Relaxed surfaces of Ba2ScSbO6 (Fm-3m)

Miller indices refer to the conventional cell with roughly a = 8.2 Å. A slab's termination, or an adsorbate's site, needn't be the most stable one. Unless it was free, the lattice is the bulk crystal's, which may come from another functional.

A (100) slab (10 Ba, 30 O, 5 Sb and 5 Sc atoms), relaxed in r2SCAN with the first 20 atoms held:
50
Lattice="5.8131 0 0 0 5.8131 0 0 0 34.3546" pbc="T T F"
Sb 0 0 14.123
O 1.413 1.413 14.123
O 4.4 1.413 14.123
Sc 2.907 2.907 14.123
O 1.413 4.4 14.123
O 4.4 4.4 14.123
O 0 0 16.121
Ba 2.907 0 16.178
Ba 0 2.907 16.178
O 2.907 2.907 16.236
Sc 0 0 18.234
O 1.494 1.494 18.234
O 4.319 1.494 18.234
Sb 2.907 2.907 18.234
O 1.494 4.319 18.234
O 4.319 4.319 18.234
O 2.907 2.907 20.231
O 0 0 20.346
Ba 2.907 0 20.289
Ba 0 2.907 20.289
O 0 0 7.932
O 2.907 2.907 8.001
Ba 2.907 0 8.063
Ba 0 2.907 8.063
Sc 0 0 9.934
O 1.496 1.496 9.992
O 4.317 1.496 9.992
Sb 2.907 2.907 9.992
O 1.496 4.317 9.992
O 4.317 4.317 9.992
O 2.907 2.907 11.994
O 0 0 12.138
Ba 2.907 0 12.084
Ba 0 2.907 12.084
Sb 0 0 22.344
Sc 2.907 2.907 22.33
O 1.407 1.407 22.351
O 4.406 1.407 22.351
O 1.407 4.406 22.351
O 4.406 4.406 22.351
O 0 0 24.385
O 2.907 2.907 24.396
Ba 2.907 0 24.456
Ba 0 2.907 24.456
Sb 2.907 2.907 26.34
Sc 0 0 26.398
O 1.509 1.509 26.432
O 4.304 1.509 26.432
O 1.509 4.304 26.432
O 4.304 4.304 26.432
